Relaxed crystal structures

NiHfCl6 (P-31c), relaxed in r2SCAN+rVV10:
{"group": "P-31c", "cell": {"a": 6.13, "c": 11.712}, "sites": [["Ni", "2a", 0, 0, 0.25], ["Hf", "2c", "1/3", "2/3", 0.25], ["Cl", "12i", 0.0152, 0.3272, 0.1312]]}

Gd2SnI2 (P-3m1), relaxed in r2SCAN+rVV10:
{"group": "P-3m1", "cell": {"a": 4.399, "c": 10.733}, "sites": [["Gd", "2d", "1/3", "2/3", 0.1601], ["Sn", "1a", 0, 0, 0], ["I", "2d", "1/3", "2/3", 0.6597]]}

GdBiTe3 (R3m), relaxed in r2SCAN+rVV10:
{"group": "R3m", "cell": {"a": 4.387, "c": 31.386}, "sites": [["Gd", "3a", 0, 0, 0], ["Bi", "3a", 0, 0, 0.2023], ["Te", "3a", 0, 0, 0.3855], ["Te", "3a", 0, 0, 0.6047], ["Te", "3a", 0, 0, 0.8157]]}

NaMnCl4 (C2/c), relaxed in r2SCAN+rVV10:
{"group": "C2/c", "cell": {"a": 15.342, "b": 3.73, "c": 11.645, "beta": 122.71}, "sites": [["Na", "4e", 0, 0.2436, 0.25], ["Mn", "4c", 0.25, 0.25, 0], ["Cl", "8f", 0.0862, 0.255, 0.9558], ["Cl", "8f", 0.2033, 0.1702, 0.333]]}

NaMnCl4 (P2/c), relaxed in r2SCAN+rVV10:
{"group": "P2/c", "cell": {"a": 6.107, "b": 6.855, "c": 6.67, "beta": 99.43}, "sites": [["Mn", "2e", 0, 0.1361, 0.25], ["Na", "2f", 0.5, 0.6755, 0.25], ["Cl", "4g", 0.2163, 0.9009, 0.4324], ["Cl", "4g", 0.2399, 0.3698, 0.3851]]}

Gd2SnI2 (R-3m), relaxed in r2SCAN+rVV10:
{"group": "R-3m", "cell": {"a": 4.397, "c": 32.03}, "sites": [["Sn", "3a", 0, 0, 0], ["Gd", "6c", 0, 0, 0.387], ["I", "6c", 0, 0, 0.2193]]}
